Relaxed structures: Fddd Sc2Te3(001) on Ama2 Sr2SnS4(100)

3 cells of Sc2Te3(001) on 4 of Sr2SnS4(100), with [110] along [001]; the film is strained by +2.1% and +1.7% in the plane and −0.7% along its normal. The learned potential PET-MAD placed the film on the substrate, for up to three pairs of terminations. DFT then relaxed up to 6 Å on each side of the interface, with the rest of the substrate held and the rest of the film rigid, and the same atoms of each slab alone.

The interface (64 S, 48 Sc, 16 Sn, 32 Sr and 72 Te atoms), relaxed in r2SCAN+rVV10:
232
Lattice="4.1895 5.9473 0 -16.8848 11.8945 0 0 0 57.6" pbc="T T F"
Sr -4.183 11.736 7.174
Sr -12.625 17.683 7.174
S 1.395 6.453 7.35
S -7.047 12.401 7.35
S -5.47 6.173 7.464
S -13.912 12.12 7.464
S -2.026 7.355 9.007
S -10.468 13.302 9.007
Sn -4.41 7.521 9.147
Sn -12.853 13.468 9.147
S -2.569 4.146 9.24
S -11.011 10.093 9.24
S 0.215 1.629 9.291
Sn -2.212 1.814 9.268
S -8.227 7.576 9.291
Sn -10.654 7.761 9.268
S -4.806 9.914 9.276
S -13.248 15.861 9.276
Sr 0.517 4.479 9.419
Sr -7.926 10.427 9.419
Sr -5.493 4.103 9.674
Sr -13.935 10.05 9.674
S -5.092 6.593 11.281
S 1.191 6.664 11.274
S -13.535 12.54 11.281
S -7.251 12.611 11.274
Sr 0.012 0.019 11.746
Sr -8.43 5.966 11.746
Sr -2.135 6.019 11.71
Sr -10.577 11.966 11.71
S -0.506 3.337 12.306
S -8.948 9.284 12.306
S -2.632 9.284 12.306
S -11.075 15.231 12.306
Sr -2.451 2.074 14.256
Sn -5.993 4.462 14.256
Sn 0.323 4.462 14.256
S -3.642 4.895 14.256
S 2.674 4.895 14.256
S -7.079 6.631 14.256
S -0.763 6.631 14.256
Sr -10.893 8.021 14.256
Sr -4.577 8.021 14.256
Sn -14.435 10.409 14.256
Sn -8.119 10.409 14.256
S -12.084 10.842 14.256
S -5.769 10.842 14.256
S -15.521 12.579 14.256
S -9.205 12.579 14.256
Sr -13.019 13.969 14.256
S -0.506 3.337 16.206
S -8.948 9.284 16.206
S -2.632 9.284 16.206
S -11.075 15.231 16.206
Sr -2.129 5.944 16.755
Sr 4.187 5.943 16.755
Sr -10.571 11.891 16.755
Sr -4.255 11.891 16.755
S -5.13 6.594 17.303
S 1.186 6.594 17.303
S -13.573 12.541 17.303
S -7.257 12.541 17.303
S 0.185 1.514 19.253
Sn -2.224 1.807 19.253
S -2.607 4.166 19.253
Sr -5.664 4.338 19.253
Sr 0.652 4.338 19.253
S -8.257 7.461 19.253
S -1.941 7.461 19.253
Sn -10.666 7.754 19.253
Sn -4.35 7.754 19.253
S -11.049 10.113 19.253
S -4.733 10.113 19.253
Sr -14.107 10.285 19.253
Sr -7.791 10.285 19.253
S -10.384 13.409 19.253
Sn -12.793 13.701 19.253
S -13.175 16.06 19.253
S -5.132 6.578 21.2
S 1.171 6.564 21.179
S -13.59 12.542 21.221
S -7.22 12.546 21.199
Sr -10.584 11.91 21.744
Sr -2.07 5.931 21.785
Sr -8.328 5.954 21.781
Sr -16.777 11.918 21.81
S -0.496 3.245 22.108
S -8.869 9.343 22.164
S -2.605 9.275 22.276
S -11.026 15.234 22.261
Sr -2.476 1.878 23.978
S 2.699 4.764 24.028
Sr -4.73 8.009 23.98
Sn -8 10.555 24.038
Sn 0.398 4.219 24.112
Sr -10.77 8.02 24.056
Sr -13.115 13.916 24.145
S -3.699 4.735 24.156
S -12.024 10.855 24.243
S -5.696 10.912 24.203
S -9.126 12.706 24.158
Sn -6.065 4.407 24.321
Sn -14.35 10.319 24.251
S -0.712 6.365 24.391
S -7.119 6.543 24.468
S -15.546 12.351 24.74
S -0.446 2.852 25.871
S -9.154 9.539 25.897
S -2.799 8.876 26
S -11.127 15.073 26.125
Sr -2.077 5.044 26.577
Sr -10.201 12.351 26.807
Sc -15.973 11.299 27.448
Te 2.347 4.548 27.812
Te -11.677 8.334 27.949
Te -13.269 12.327 27.862
Te -4.705 6.55 27.995
Te 0.626 8.419 27.953
Te -6.204 10.316 28.038
Sc -2.173 8.032 28.248
Sc -8.812 9.195 28.297
Te 0.219 1.41 29.676
Te -1.27 5.629 29.808
Sc 1.681 6.434 29.849
Sc -13.95 14.418 29.807
Te -11.143 15.398 29.783
Sc -12.604 10.337 29.89
Sc -4.03 4.537 30.023
Sc -5.5 8.442 30.047
Te -9.728 11.331 29.963
Sc -6.874 12.31 29.984
Te -8.205 7.244 30.165
Te -2.765 9.697 30.303
Te 2.313 4.459 31.923
Sc -16.011 11.413 31.867
Te -13.274 12.41 31.892
Te -3.335 2.485 31.977
Sc -1.899 7.455 32.029
Te -11.784 8.395 31.988
Te -4.675 6.481 32.066
Sc -9.032 9.366 32.063
Te -6.27 10.362 32.081
Te 0.204 1.461 34.039
Te -1.279 5.456 34.04
Te -8.304 7.439 34.04
Te -2.631 9.391 34.039
Te -9.656 11.373 34.039
Te -11.139 15.368 34.04
Sc -4.05 4.45 34.057
Sc -6.885 12.38 34.057
Sc -13.91 14.363 34.057
Te -3.346 2.47 36.073
Sc -0.537 3.458 36.069
Te 2.271 4.45 36.074
Sc -7.562 5.44 36.069
Te -4.754 6.433 36.074
Sc -1.956 7.425 36.079
Te -11.779 8.415 36.074
Sc -8.98 9.408 36.079
Te -6.181 10.4 36.073
Sc -16.005 11.39 36.079
Te -13.206 12.382 36.073
Sc -10.397 13.37 36.069
Te 0.186 1.506 38.105
Sc -4.048 4.452 38.091
Te -1.26 5.413 38.107
Te -8.285 7.396 38.107
Te -2.649 9.435 38.105
Te -9.674 11.418 38.105
Sc -6.884 12.381 38.091
Sc -13.908 14.364 38.091
Te -11.12 15.325 38.107
Te -3.33 2.5 40.177
Sc -0.537 3.458 40.192
Te 2.254 4.42 40.18
Sc -7.562 5.441 40.192
Te -4.771 6.403 40.18
Te -11.796 8.385 40.18
Te -6.165 10.43 40.177
Te -13.19 12.412 40.177
Sc -10.397 13.37 40.192
Te 0.166 1.48 42.209
Sc -4.05 4.448 42.219
Te -1.241 5.441 42.211
Sc 1.556 6.436 42.205
Te -8.266 7.423 42.211
Sc -5.469 8.418 42.205
Te -2.67 9.409 42.209
Sc -12.494 10.401 42.205
Te -9.694 11.392 42.209
Sc -6.885 12.378 42.219
Sc -13.91 14.361 42.219
Te -11.101 15.353 42.211
Te -3.311 2.455 44.247
Sc -0.538 3.458 44.228
Te 2.234 4.464 44.243
Sc -7.563 5.441 44.228
Te -4.791 6.447 44.243
Te -11.815 8.429 44.243
Te -6.146 10.384 44.247
Te -13.171 12.367 44.247
Sc -10.398 13.37 44.228
Sc 1.557 6.434 46.245
Sc -5.468 8.416 46.245
Sc -12.493 10.398 46.245
Te 0.117 1.486 46.323
Te -1.192 5.43 46.323
Te -8.216 7.412 46.323
Te -2.718 9.416 46.323
Te -9.742 11.398 46.323
Te -11.052 15.342 46.323
Te -3.39 2.558 48.223
Te 2.306 4.361 48.222
Te -4.718 6.343 48.222
Te -11.743 8.326 48.222
Te -6.226 10.488 48.223
Te -13.25 12.47 48.223
Sc -0.54 3.46 48.427
Sc -7.564 5.442 48.427
Sc -1.96 7.423 48.42
Sc -8.985 9.406 48.42
Sc -16.01 11.388 48.42
Sc -10.4 13.372 48.427
Sc 1.556 6.434 49.904
Sc -5.468 8.416 49.904
Sc -12.493 10.398 49.904
Te -0.014 1.396 50.441
Te -1.063 5.518 50.434
Te -8.088 7.5 50.434
Te -2.849 9.326 50.441
Te -9.874 11.308 50.441
Te -10.923 15.43 50.434

The strained slab of Fddd Sc2Te3(001) alone (48 Sc and 72 Te atoms), relaxed in r2SCAN+rVV10:
120
Lattice="4.1895 5.9473 0 -16.8848 11.8945 0 0 0 35.84" pbc="T T F"
Te 2.457 4.516 6.632
Te -4.568 6.498 6.632
Te 0.654 8.322 6.631
Te -11.592 8.48 6.632
Te -6.371 10.304 6.632
Te -13.396 12.287 6.632
Sc -1.957 7.41 7.12
Sc -8.982 9.392 7.119
Sc -16.007 11.375 7.12
Sc -4.052 4.437 8.647
Sc 1.555 6.419 8.641
Sc -5.47 8.402 8.642
Sc -12.495 10.384 8.641
Sc -6.887 12.366 8.646
Sc -13.912 14.349 8.647
Te 0.128 1.547 8.82
Te -1.205 5.343 8.819
Te -8.23 7.325 8.819
Te -2.708 9.477 8.821
Te -9.732 11.459 8.82
Te -11.065 15.255 8.819
Te -3.393 2.463 10.738
Te 2.314 4.425 10.739
Te -4.711 6.408 10.739
Te -11.736 8.39 10.739
Te -6.229 10.393 10.738
Te -13.253 12.375 10.738
Sc -1.957 7.408 10.815
Sc -8.982 9.391 10.814
Sc -16.006 11.373 10.815
Te 0.201 1.445 12.816
Sc -4.053 4.435 12.834
Te -1.282 5.441 12.817
Te -8.307 7.423 12.817
Te -2.634 9.375 12.816
Te -9.659 11.357 12.816
Sc -6.888 12.365 12.834
Sc -13.913 14.347 12.834
Te -11.142 15.353 12.817
Sc -0.54 3.442 14.846
Sc -7.565 5.425 14.846
Sc -10.4 13.354 14.846
Te -3.348 2.455 14.85
Te 2.268 4.435 14.851
Te -4.757 6.417 14.851
Sc -1.959 7.409 14.857
Te -11.782 8.4 14.851
Sc -8.983 9.392 14.857
Te -6.184 10.384 14.85
Sc -16.008 11.374 14.857
Te -13.209 12.367 14.85
Te 0.183 1.49 16.883
Sc -4.051 4.436 16.868
Te -1.263 5.397 16.885
Te -8.287 7.38 16.885
Te -2.652 9.42 16.883
Te -9.677 11.402 16.883
Sc -6.886 12.366 16.868
Sc -13.911 14.348 16.868
Te -11.123 15.309 16.885
Te -3.333 2.484 18.954
Sc -0.54 3.443 18.969
Te 2.251 4.405 18.957
Sc -7.565 5.425 18.969
Te -4.774 6.387 18.957
Te -11.799 8.37 18.957
Te -6.168 10.414 18.954
Te -13.193 12.396 18.954
Sc -10.4 13.355 18.969
Te 0.163 1.464 20.986
Sc -4.052 4.433 20.996
Te -1.244 5.425 20.988
Sc 1.553 6.42 20.983
Te -8.269 7.408 20.988
Sc -5.472 8.403 20.983
Te -2.673 9.394 20.986
Sc -12.497 10.385 20.983
Te -9.697 11.376 20.986
Sc -6.888 12.363 20.996
Sc -13.912 14.345 20.996
Te -11.104 15.337 20.988
Te -3.313 2.439 23.024
Sc -0.541 3.443 23.005
Te 2.231 4.449 23.021
Sc -7.566 5.425 23.005
Te -4.793 6.431 23.021
Te -11.818 8.414 23.021
Te -6.149 10.369 23.024
Te -13.173 12.351 23.024
Sc -10.401 13.355 23.005
Sc 1.554 6.418 25.022
Sc -5.471 8.4 25.022
Sc -12.495 10.383 25.022
Te 0.115 1.471 25.1
Te -1.194 5.414 25.1
Te -8.219 7.397 25.1
Te -2.721 9.4 25.1
Te -9.745 11.383 25.1
Te -11.054 15.326 25.1
Te -3.393 2.542 27
Te 2.304 4.345 26.999
Te -4.721 6.328 26.999
Te -11.746 8.31 26.999
Te -6.229 10.472 27
Te -13.253 12.454 27
Sc -0.542 3.445 27.205
Sc -7.567 5.427 27.205
Sc -1.963 7.408 27.198
Sc -8.988 9.39 27.198
Sc -16.013 11.373 27.198
Sc -10.402 13.357 27.205
Sc 1.553 6.418 28.681
Sc -5.471 8.4 28.681
Sc -12.496 10.383 28.681
Te -0.016 1.38 29.218
Te -1.066 5.502 29.211
Te -8.091 7.485 29.211
Te -2.852 9.31 29.218
Te -9.876 11.293 29.218
Te -10.926 15.414 29.211
